Relaxed structures from a DFT study of Al on Ru's site at the basal ⟨a⟩ edge dislocation in Ru (P63/mmc)

They can include metastable forms and reference structures, such as a clean host or a free molecule. Learned potentials proposed many of the starting structures, and made any amorphous part.

The defect in the dipole's cell (AlRu743), relaxed in PBEsol with the first 500 atoms held:
744
Lattice="41.8698 0 0 0.0729 25.5336 2.3305 0 0 9.3219" pbc="T T T"
Ru 9.901 5.577 0.554
Ru 4.471 1.298 0.74
Ru 15.733 1.311 0.733
Ru 7.262 1.406 0.698
Ru 10.095 1.443 0.69
Ru 12.938 1.419 0.696
Ru 4.173 5.471 0.749
Ru 16.022 5.474 0.738
Ru 7.103 5.578 0.681
Ru 13.245 5.621 0.669
Ru 26.88 0.746 0.822
Ru 29.653 0.678 0.839
Ru 32.44 0.684 0.839
Ru 35.215 0.752 0.82
Ru 24.102 0.865 0.804
Ru 37.989 0.869 0.803
Ru 21.319 1.009 0.784
Ru 40.768 1.008 0.784
Ru 1.676 1.15 0.764
Ru 18.534 1.159 0.763
Ru 29.698 4.915 0.788
Ru 32.416 4.92 0.789
Ru 26.981 4.971 0.786
Ru 35.134 4.976 0.785
Ru 24.264 5.072 0.781
Ru 37.849 5.077 0.781
Ru 21.541 5.201 0.775
Ru 40.57 5.202 0.775
Ru 1.43 5.335 0.768
Ru 18.815 5.339 0.767
Ru 8.628 3.496 1.405
Ru 11.547 3.532 1.365
Ru 0.19 3.17 1.537
Ru 20.036 3.173 1.536
Ru 2.963 3.311 1.514
Ru 17.249 3.324 1.504
Ru 5.788 3.47 1.456
Ru 14.428 3.473 1.461
Ru 36.436 7.144 1.549
Ru 38.963 11.541 1.546
Ru 28.304 2.821 1.577
Ru 31.051 2.791 1.58
Ru 33.801 2.825 1.576
Ru 25.554 2.906 1.566
Ru 36.548 2.911 1.566
Ru 22.799 3.031 1.552
Ru 39.3 3.033 1.553
Ru 39.115 7.257 1.551
Ru 20.35 7.39 1.56
Ru 41.782 7.389 1.557
Ru 2.553 7.53 1.575
Ru 17.712 7.539 1.58
Ru 5.15 7.698 1.622
Ru 15.136 7.723 1.636
Ru 41.578 11.687 1.561
Ru 2.316 11.837 1.58
Ru 17.971 11.848 1.583
Ru 4.92 11.984 1.602
Ru 15.368 11.998 1.605
Ru 7.533 12.089 1.621
Ru 10.146 12.115 1.636
Ru 12.755 12.094 1.623
Ru 41.43 16 1.55
Ru 2.19 16.139 1.56
Ru 4.835 16.262 1.568
Ru 7.493 16.35 1.574
Ru 15.468 16.273 1.569
Ru 10.153 16.38 1.577
Ru 12.812 16.356 1.575
Ru 7.663 7.888 1.708
Ru 12.62 7.874 1.74
Ru 10.159 7.818 1.769
Ru 11.422 5.6 2.842
Ru 8.68 5.588 2.918
Ru 8.665 1.425 3.028
Ru 11.523 1.447 3.008
Ru 14.332 1.374 3.049
Ru 5.598 5.536 3.048
Ru 25.491 0.802 3.143
Ru 36.601 0.806 3.144
Ru 22.711 0.936 3.125
Ru 39.378 0.937 3.123
Ru 0.287 1.079 3.105
Ru 19.927 1.083 3.104
Ru 3.072 1.224 3.084
Ru 17.135 1.235 3.081
Ru 5.876 1.366 3.051
Ru 31.057 4.91 3.119
Ru 33.775 4.941 3.117
Ru 25.622 5.018 3.114
Ru 36.492 5.023 3.114
Ru 22.904 5.135 3.109
Ru 39.209 5.138 3.109
Ru 0.062 5.268 3.103
Ru 20.179 5.269 3.102
Ru 2.804 5.402 3.094
Ru 17.424 5.408 3.087
Ru 14.637 5.551 3.055
Ru 39.031 9.393 3.096
Ru 41.662 9.532 3.106
Ru 2.405 9.682 3.123
Ru 17.877 9.694 3.126
Ru 41.514 13.845 3.095
Ru 2.259 13.991 3.11
Ru 4.883 14.128 3.126
Ru 15.413 14.139 3.127
Ru 7.516 14.218 3.138
Ru 12.781 14.225 3.141
Ru 10.149 14.255 3.145
Ru 41.309 18.143 3.099
Ru 2.106 18.274 3.105
Ru 18.208 18.285 3.106
Ru 4.784 18.389 3.108
Ru 15.529 18.399 3.109
Ru 7.47 18.469 3.11
Ru 10.157 18.503 3.111
Ru 12.845 18.476 3.11
Ru 38.25 22.219 3.148
Ru 41.029 22.362 3.119
Ru 1.918 22.499 3.104
Ru 18.419 22.509 3.104
Ru 4.67 22.621 3.091
Ru 15.664 22.633 3.09
Ru 7.418 22.709 3.08
Ru 10.166 22.745 3.076
Ru 12.916 22.717 3.08
Ru 28.269 0.706 3.165
Ru 31.045 0.668 3.172
Ru 33.83 0.711 3.159
Ru 4.992 9.849 3.151
Ru 15.295 9.866 3.158
Ru 7.577 9.971 3.202
Ru 10.145 9.992 3.228
Ru 12.716 9.982 3.209
Ru 10.095 3.496 3.707
Ru 12.965 3.523 3.729
Ru 4.374 3.387 3.818
Ru 15.847 3.402 3.819
Ru 7.219 3.535 3.766
Ru 6.004 24.78 3.836
Ru 14.339 24.794 3.835
Ru 8.776 24.852 3.818
Ru 11.563 24.857 3.816
Ru 29.679 2.797 3.911
Ru 32.426 2.8 3.909
Ru 26.929 2.857 3.902
Ru 35.174 2.863 3.902
Ru 24.178 2.965 3.89
Ru 37.924 2.969 3.89
Ru 21.42 3.101 3.875
Ru 40.679 3.101 3.876
Ru 1.574 3.241 3.858
Ru 18.645 3.248 3.851
Ru 35.094 7.098 3.878
Ru 37.776 7.198 3.88
Ru 21.679 7.32 3.885
Ru 40.451 7.322 3.884
Ru 1.236 7.458 3.894
Ru 19.028 7.463 3.896
Ru 3.858 7.61 3.922
Ru 16.419 7.627 3.931
Ru 40.271 11.614 3.884
Ru 1.012 11.762 3.901
Ru 3.618 11.914 3.922
Ru 16.671 11.926 3.925
Ru 6.225 12.043 3.942
Ru 14.065 12.057 3.946
Ru 40.121 15.926 3.873
Ru 0.873 16.07 3.886
Ru 3.511 16.205 3.895
Ru 16.792 16.215 3.895
Ru 6.163 16.311 3.901
Ru 14.141 16.321 3.902
Ru 8.823 16.374 3.906
Ru 11.482 16.376 3.906
Ru 39.795 20.197 3.889
Ru 0.649 20.329 3.881
Ru 3.369 20.455 3.876
Ru 16.955 20.466 3.876
Ru 6.086 20.557 3.871
Ru 8.803 20.618 3.868
Ru 11.521 20.618 3.868
Ru 14.239 20.567 3.871
Ru 36.747 24.236 3.919
Ru 39.541 24.381 3.892
Ru 0.451 24.524 3.873
Ru 19.899 24.53 3.872
Ru 3.228 24.663 3.855
Ru 17.116 24.674 3.852
Ru 6.408 7.809 3.983
Ru 13.884 7.835 4.021
Ru 8.841 12.116 3.961
Ru 11.449 12.112 3.962
Ru 8.9 7.882 4.086
Ru 11.399 7.853 4.086
Ru 10.269 5.571 5.209
Ru 13.051 5.58 5.301
Ru 21.319 1.009 5.445
Ru 40.768 1.008 5.445
Ru 1.677 1.151 5.426
Ru 18.533 1.158 5.423
Ru 4.471 1.296 5.399
Ru 15.732 1.314 5.398
Ru 7.263 1.408 5.362
Ru 10.099 1.441 5.35
Ru 12.938 1.415 5.354
Ru 29.699 4.918 5.45
Ru 32.417 4.917 5.449
Ru 26.981 4.971 5.446
Ru 35.133 4.976 5.447
Ru 24.264 5.072 5.442
Ru 37.85 5.078 5.442
Ru 21.542 5.2 5.436
Ru 40.57 5.203 5.437
Ru 1.424 5.335 5.429
Ru 18.805 5.34 5.428
Ru 4.2 5.466 5.408
Ru 16.055 5.485 5.403
Ru 6.974 5.611 5.356
Ru 37.711 9.328 5.423
Ru 40.349 9.462 5.431
Ru 1.101 9.605 5.444
Ru 19.177 9.613 5.447
Ru 40.21 13.77 5.416
Ru 0.951 13.918 5.433
Ru 3.57 14.062 5.449
Ru 39.986 18.074 5.423
Ru 0.77 18.21 5.434
Ru 3.444 18.335 5.437
Ru 16.87 18.346 5.438
Ru 6.126 18.435 5.439
Ru 14.188 18.442 5.44
Ru 8.813 18.493 5.441
Ru 11.502 18.498 5.441
Ru 0.54 22.431 5.442
Ru 19.799 22.439 5.442
Ru 3.295 22.563 5.428
Ru 17.041 22.574 5.428
Ru 6.044 22.671 5.416
Ru 8.793 22.734 5.408
Ru 11.54 22.739 5.406
Ru 14.29 22.681 5.415
Ru 26.879 0.745 5.482
Ru 29.655 0.68 5.501
Ru 32.442 0.682 5.499
Ru 35.215 0.753 5.481
Ru 24.102 0.865 5.465
Ru 37.99 0.869 5.463
Ru 3.703 9.761 5.466
Ru 16.585 9.782 5.469
Ru 6.28 9.925 5.505
Ru 14.003 9.938 5.516
Ru 16.725 14.076 5.45
Ru 6.198 14.183 5.463
Ru 8.833 14.246 5.474
Ru 14.098 14.19 5.466
Ru 11.465 14.251 5.474
Ru 39.644 22.291 5.46
Ru 8.864 9.995 5.552
Ru 11.425 9.997 5.553
Ru 8.654 3.524 6.037
Ru 5.778 3.46 6.131
Ru 11.563 3.492 6.06
Ru 14.411 3.491 6.104
Ru 10.173 24.868 6.145
Ru 28.303 2.821 6.237
Ru 31.052 2.791 6.241
Ru 33.8 2.825 6.238
Ru 25.555 2.905 6.227
Ru 36.549 2.911 6.227
Ru 22.8 3.03 6.213
Ru 39.301 3.033 6.214
Ru 0.189 3.17 6.199
Ru 20.034 3.174 6.195
Ru 2.968 3.313 6.171
Ru 17.253 3.323 6.17
Ru 36.436 7.144 6.209
Ru 39.115 7.258 6.212
Ru 20.35 7.39 6.219
Ru 41.782 7.389 6.219
Ru 2.556 7.528 6.234
Ru 17.717 7.541 6.242
Ru 38.963 11.541 6.207
Ru 41.578 11.687 6.222
Ru 2.316 11.837 6.241
Ru 17.971 11.849 6.244
Ru 41.43 15.999 6.211
Ru 2.19 16.139 6.221
Ru 4.835 16.262 6.229
Ru 7.493 16.349 6.235
Ru 15.468 16.273 6.23
Ru 10.152 16.38 6.238
Ru 12.812 16.356 6.235
Ru 38.414 20.13 6.224
Ru 41.158 20.264 6.215
Ru 2.01 20.394 6.209
Ru 18.316 20.404 6.209
Ru 4.727 20.509 6.204
Ru 15.597 20.52 6.204
Ru 7.445 20.594 6.2
Ru 10.162 20.626 6.198
Ru 12.879 20.6 6.2
Ru 38.146 24.308 6.234
Ru 21.291 24.456 6.213
Ru 40.931 24.453 6.213
Ru 1.84 24.595 6.194
Ru 18.507 24.604 6.193
Ru 4.617 24.726 6.174
Ru 15.727 24.736 6.174
Ru 7.388 24.823 6.159
Ru 12.949 24.831 6.153
Ru 5.148 7.696 6.282
Ru 15.139 7.734 6.302
Ru 4.92 11.984 6.263
Ru 15.369 11.998 6.266
Ru 7.533 12.088 6.28
Ru 10.145 12.115 6.297
Ru 12.755 12.094 6.286
Ru 35.341 24.166 6.268
Ru 10.139 7.82 6.431
Ru 7.669 7.877 6.381
Ru 12.633 7.89 6.387
Ru 8.727 5.606 7.514
Ru 11.46 5.591 7.553
Ru 3.073 1.223 7.745
Ru 17.135 1.237 7.741
Ru 5.872 1.363 7.715
Ru 8.673 1.441 7.674
Ru 11.529 1.432 7.689
Ru 14.325 1.382 7.705
Ru 5.578 5.539 7.727
Ru 14.614 5.551 7.693
Ru 7.418 22.709 7.742
Ru 10.167 22.744 7.737
Ru 12.915 22.716 7.74
Ru 28.265 0.705 7.822
Ru 31.051 0.667 7.833
Ru 33.826 0.711 7.824
Ru 25.493 0.8 7.807
Ru 36.601 0.808 7.803
Ru 22.712 0.935 7.785
Ru 39.378 0.937 7.785
Ru 0.286 1.079 7.766
Ru 19.926 1.083 7.765
Ru 31.057 4.91 7.78
Ru 33.775 4.941 7.779
Ru 25.622 5.018 7.775
Ru 36.492 5.023 7.775
Ru 22.904 5.135 7.77
Ru 39.209 5.138 7.77
Ru 0.06 5.268 7.764
Ru 20.178 5.269 7.763
Ru 2.807 5.401 7.752
Ru 17.427 5.41 7.752
Ru 39.031 9.393 7.757
Ru 41.662 9.532 7.768
Ru 2.405 9.682 7.783
Ru 17.878 9.694 7.788
Ru 4.992 9.846 7.812
Ru 15.296 9.871 7.82
Ru 41.515 13.844 7.756
Ru 2.259 13.991 7.771
Ru 4.883 14.127 7.786
Ru 15.413 14.14 7.789
Ru 7.516 14.219 7.8
Ru 12.781 14.225 7.801
Ru 10.149 14.255 7.806
Ru 41.309 18.143 7.761
Ru 2.105 18.275 7.767
Ru 18.207 18.285 7.767
Ru 4.785 18.389 7.769
Ru 15.53 18.399 7.77
Ru 7.469 18.47 7.771
Ru 10.158 18.503 7.772
Ru 12.845 18.476 7.771
Ru 38.255 22.221 7.804
Ru 41.028 22.362 7.781
Ru 1.919 22.499 7.765
Ru 18.419 22.508 7.765
Ru 4.671 22.622 7.751
Ru 15.664 22.633 7.752
Ru 7.572 9.978 7.861
Ru 10.147 9.992 7.889
Ru 12.711 9.979 7.872
Ru 7.233 3.523 8.403
Ru 10.09 3.501 8.373
Ru 12.978 3.547 8.415
Ru 21.419 3.101 8.536
Ru 40.678 3.101 8.538
Ru 1.576 3.241 8.517
Ru 18.647 3.249 8.515
Ru 4.365 3.387 8.488
Ru 15.836 3.402 8.469
Ru 35.094 7.1 8.539
Ru 37.776 7.197 8.541
Ru 21.679 7.32 8.545
Ru 40.451 7.322 8.545
Ru 40.271 11.614 8.545
Ru 40.12 15.926 8.534
Ru 0.873 16.071 8.547
Ru 39.789 20.197 8.549
Ru 0.649 20.33 8.542
Ru 3.37 20.455 8.537
Ru 16.956 20.466 8.537
Ru 6.086 20.557 8.532
Ru 8.803 20.615 8.529
Ru 11.521 20.622 8.529
Ru 14.238 20.566 8.532
Ru 0.45 24.524 8.534
Ru 19.899 24.531 8.533
Ru 3.229 24.663 8.515
Ru 17.116 24.675 8.513
Ru 6.003 24.781 8.498
Ru 8.778 24.85 8.479
Ru 14.338 24.793 8.495
Ru 11.565 24.858 8.479
Ru 29.678 2.797 8.571
Ru 32.425 2.8 8.572
Ru 26.929 2.857 8.563
Ru 35.175 2.863 8.563
Ru 24.178 2.964 8.551
Ru 37.923 2.969 8.551
Ru 1.237 7.458 8.554
Ru 19.03 7.463 8.559
Ru 3.858 7.607 8.583
Ru 16.42 7.631 8.595
Ru 1.012 11.762 8.562
Ru 3.618 11.912 8.583
Ru 16.671 11.928 8.587
Ru 6.224 12.047 8.604
Ru 8.841 12.112 8.62
Ru 11.449 12.118 8.625
Ru 14.064 12.053 8.607
Ru 3.511 16.204 8.556
Ru 16.792 16.216 8.557
Ru 6.163 16.312 8.562
Ru 14.141 16.32 8.564
Ru 8.823 16.373 8.567
Ru 11.483 16.377 8.567
Ru 36.747 24.234 8.578
Ru 39.541 24.382 8.554
Ru 6.411 7.811 8.66
Ru 13.888 7.837 8.66
Ru 8.905 7.877 8.739
Ru 11.405 7.865 8.753
Ru 37.71 9.328 10.084
Ru 40.349 9.461 10.092
Ru 1.102 9.605 10.105
Ru 19.177 9.613 10.107
Ru 3.701 9.763 10.126
Ru 16.581 9.779 10.133
Ru 40.21 13.77 10.077
Ru 0.951 13.918 10.094
Ru 3.57 14.063 10.11
Ru 16.725 14.075 10.112
Ru 6.198 14.181 10.124
Ru 8.833 14.248 10.134
Ru 11.465 14.249 10.136
Ru 14.098 14.192 10.126
Ru 39.985 18.074 10.086
Ru 0.77 18.21 10.094
Ru 3.444 18.335 10.098
Ru 16.87 18.346 10.099
Ru 6.126 18.434 10.101
Ru 14.188 18.444 10.101
Ru 8.813 18.495 10.102
Ru 11.502 18.497 10.102
Ru 39.642 22.291 10.123
Ru 0.54 22.431 10.102
Ru 19.8 22.439 10.104
Ru 3.295 22.563 10.089
Ru 17.041 22.575 10.089
Ru 6.044 22.671 10.077
Ru 8.793 22.735 10.068
Ru 11.541 22.739 10.069
Ru 14.289 22.68 10.076
Ru 6.283 9.923 10.167
Ru 14.004 9.938 10.177
Ru 8.863 10.001 10.21
Ru 11.424 9.991 10.218
Ru 4.617 24.724 10.837
Ru 15.725 24.739 10.833
Ru 7.392 24.823 10.816
Ru 12.953 24.833 10.817
Ru 10.167 24.869 10.807
Ru 38.411 20.131 10.888
Ru 41.159 20.264 10.876
Ru 2.01 20.394 10.87
Ru 18.316 20.404 10.87
Ru 4.728 20.509 10.865
Ru 15.597 20.52 10.865
Ru 7.445 20.593 10.861
Ru 10.162 20.626 10.859
Ru 12.88 20.6 10.861
Ru 35.346 24.169 10.926
Ru 38.145 24.309 10.896
Ru 21.292 24.456 10.874
Ru 40.932 24.453 10.874
Ru 1.84 24.595 10.855
Ru 18.506 24.604 10.854
Al 28.514 15.538 1.449
Ru 31.037 15.558 1.423
Ru 33.628 15.56 1.45
Ru 31.063 7.03 1.546
Ru 25.69 7.134 1.548
Ru 28.376 7.067 1.546
Ru 33.751 7.066 1.546
Ru 28.437 11.32 1.511
Ru 31.074 11.274 1.51
Ru 33.703 11.317 1.515
Ru 25.802 11.387 1.528
Ru 36.336 11.408 1.529
Ru 23.184 11.532 1.544
Ru 25.933 15.654 1.497
Ru 36.219 15.688 1.502
Ru 23.359 15.839 1.525
Ru 38.815 15.851 1.534
Ru 20.741 16.003 1.548
Ru 23.013 7.253 1.55
Ru 20.575 11.691 1.562
Ru 18.112 16.15 1.561
Ru 28.562 17.719 2.898
Ru 31.068 17.687 2.894
Ru 33.545 17.662 2.931
Ru 28.458 13.399 3.037
Ru 31.064 13.427 3.012
Ru 33.682 13.449 3.033
Ru 25.852 13.533 3.048
Ru 26.054 17.767 3.002
Ru 36.067 17.837 3.035
Ru 28.34 4.934 3.117
Ru 28.408 9.179 3.081
Ru 31.067 9.16 3.077
Ru 33.728 9.187 3.081
Ru 25.753 9.268 3.086
Ru 36.385 9.272 3.088
Ru 23.108 9.386 3.094
Ru 20.482 9.534 3.107
Ru 36.296 13.551 3.052
Ru 23.248 13.684 3.071
Ru 38.903 13.696 3.076
Ru 20.646 13.847 3.093
Ru 18.035 14.002 3.112
Ru 23.5 17.996 3.077
Ru 38.663 18.003 3.083
Ru 20.87 18.148 3.098
Ru 23.972 22.212 3.149
Ru 21.188 22.364 3.123
Ru 26.83 22.025 3.224
Ru 35.442 22.074 3.189
Ru 32.571 22.011 3.279
Ru 29.687 22.067 3.271
Ru 29.759 11.275 3.843
Ru 32.385 11.294 3.838
Ru 32.349 15.542 3.756
Ru 27.204 15.597 3.802
Ru 29.785 15.558 3.754
Ru 34.934 15.612 3.81
Ru 24.628 15.747 3.845
Ru 37.514 15.772 3.849
Ru 29.719 7.034 3.875
Ru 32.406 7.043 3.875
Ru 27.032 7.089 3.876
Ru 24.351 7.192 3.879
Ru 27.117 11.334 3.854
Ru 35.02 11.354 3.852
Ru 24.493 11.461 3.865
Ru 37.65 11.472 3.868
Ru 21.879 11.611 3.882
Ru 19.272 11.769 3.903
Ru 22.043 15.923 3.87
Ru 19.427 16.078 3.886
Ru 25.166 20.043 3.915
Ru 37.019 20.066 3.909
Ru 22.421 20.199 3.889
Ru 19.678 20.338 3.882
Ru 25.493 24.218 3.921
Ru 22.688 24.379 3.895
Ru 34.234 19.928 3.966
Ru 28.281 24.122 3.967
Ru 31.132 24.102 3.971
Ru 33.956 24.127 3.956
Ru 28.285 19.953 4.055
Ru 31.007 19.967 4.107
Ru 29.81 17.693 5.228
Ru 32.313 17.664 5.206
Ru 29.769 13.427 5.346
Ru 27.334 17.709 5.259
Ru 34.807 17.726 5.333
Ru 27.078 9.211 5.415
Ru 29.739 9.158 5.41
Ru 32.399 9.162 5.41
Ru 35.057 9.224 5.414
Ru 24.427 9.32 5.421
Ru 21.793 9.459 5.43
Ru 32.374 13.424 5.35
Ru 27.153 13.475 5.368
Ru 34.992 13.493 5.373
Ru 24.55 13.609 5.392
Ru 37.601 13.619 5.395
Ru 21.948 13.767 5.413
Ru 19.341 13.925 5.434
Ru 24.8 17.907 5.388
Ru 37.359 17.923 5.394
Ru 22.194 18.074 5.419
Ru 19.542 18.218 5.433
Ru 25.378 22.129 5.501
Ru 36.845 22.145 5.5
Ru 22.576 22.29 5.468
Ru 28.256 22.029 5.598
Ru 31.136 22.044 5.61
Ru 34.003 22.003 5.554
Ru 31.062 15.546 6.079
Ru 28.498 15.556 6.093
Ru 33.636 15.566 6.112
Ru 31.063 7.033 6.206
Ru 25.691 7.137 6.208
Ru 28.375 7.059 6.208
Ru 33.751 7.066 6.207
Ru 23.012 7.252 6.212
Ru 28.439 11.313 6.173
Ru 31.071 11.281 6.168
Ru 33.703 11.319 6.176
Ru 25.806 11.394 6.187
Ru 36.337 11.407 6.19
Ru 23.185 11.534 6.205
Ru 20.575 11.69 6.223
Ru 25.934 15.669 6.157
Ru 36.224 15.685 6.164
Ru 23.344 15.84 6.19
Ru 38.815 15.85 6.193
Ru 20.739 16.003 6.209
Ru 18.112 16.149 6.222
Ru 23.8 20.129 6.232
Ru 21.042 20.269 6.215
Ru 24.086 24.301 6.237
Ru 26.588 19.984 6.269
Ru 35.621 19.997 6.271
Ru 29.702 24.093 6.312
Ru 32.555 24.113 6.291
Ru 26.884 24.165 6.271
Ru 29.796 19.956 6.448
Ru 32.556 19.952 6.405
Ru 31.06 17.707 7.523
Ru 28.584 17.664 7.557
Ru 33.555 17.652 7.61
Ru 28.408 9.187 7.742
Ru 31.069 9.153 7.737
Ru 33.727 9.186 7.743
Ru 25.751 9.259 7.746
Ru 36.385 9.272 7.749
Ru 28.463 13.444 7.69
Ru 31.067 13.423 7.677
Ru 33.682 13.449 7.693
Ru 25.852 13.534 7.71
Ru 36.297 13.551 7.714
Ru 23.251 13.688 7.733
Ru 38.904 13.696 7.737
Ru 26.078 17.808 7.686
Ru 36.07 17.831 7.693
Ru 23.508 17.996 7.734
Ru 38.666 18.001 7.743
Ru 28.34 4.937 7.778
Ru 23.109 9.386 7.756
Ru 20.483 9.534 7.768
Ru 20.646 13.847 7.754
Ru 18.035 14.002 7.773
Ru 20.871 18.148 7.758
Ru 23.977 22.212 7.817
Ru 21.184 22.365 7.783
Ru 32.589 22.044 7.915
Ru 26.798 22.066 7.859
Ru 35.432 22.064 7.862
Ru 29.686 22.002 7.959
Ru 32.346 15.537 8.424
Ru 27.22 15.603 8.442
Ru 29.786 15.562 8.404
Ru 29.718 7.034 8.537
Ru 32.407 7.04 8.537
Ru 27.033 7.089 8.538
Ru 24.35 7.19 8.54
Ru 27.122 11.335 8.503
Ru 29.756 11.277 8.492
Ru 32.385 11.297 8.502
Ru 35.02 11.355 8.514
Ru 24.495 11.462 8.527
Ru 37.65 11.471 8.529
Ru 21.88 11.611 8.544
Ru 34.931 15.612 8.469
Ru 24.645 15.755 8.505
Ru 37.516 15.769 8.513
Ru 22.046 15.924 8.531
Ru 19.43 16.078 8.547
Ru 19.68 20.338 8.543
Ru 19.273 11.769 8.563
Ru 27.998 19.924 8.642
Ru 34.112 19.964 8.639
Ru 25.21 20.062 8.581
Ru 37.045 20.06 8.569
Ru 22.407 20.198 8.551
Ru 28.286 24.118 8.624
Ru 31.126 24.095 8.628
Ru 33.959 24.131 8.621
Ru 25.487 24.228 8.588
Ru 22.686 24.378 8.555
Ru 31.31 19.937 8.77
Ru 29.829 17.838 9.802
Ru 32.299 17.645 9.904
Ru 27.163 13.44 10.031
Ru 29.763 13.377 10.006
Ru 32.367 13.43 10.018
Ru 34.991 13.492 10.034
Ru 24.551 13.603 10.049
Ru 27.371 17.704 9.992
Ru 34.8 17.729 9.973
Ru 24.813 17.9 10.031
Ru 27.079 9.215 10.074
Ru 29.737 9.158 10.07
Ru 32.399 9.162 10.07
Ru 35.057 9.223 10.076
Ru 24.426 9.317 10.081
Ru 21.792 9.458 10.092
Ru 37.599 13.622 10.057
Ru 21.949 13.77 10.075
Ru 19.342 13.925 10.095
Ru 37.358 17.924 10.057
Ru 22.196 18.073 10.081
Ru 19.544 18.218 10.095
Ru 22.574 22.288 10.125
Ru 28.245 21.987 10.232
Ru 33.99 22.016 10.234
Ru 25.389 22.135 10.176
Ru 36.854 22.144 10.154
Ru 31.145 22.04 10.262
Ru 35.632 19.997 10.914
Ru 23.801 20.124 10.886
Ru 21.043 20.268 10.877
Ru 26.896 24.151 10.94
Ru 24.085 24.299 10.9
Ru 26.598 19.976 10.95
Ru 29.693 24.105 10.95
Ru 32.551 24.099 10.966
Ru 32.561 19.938 11.096
Ru 29.792 19.97 11.121
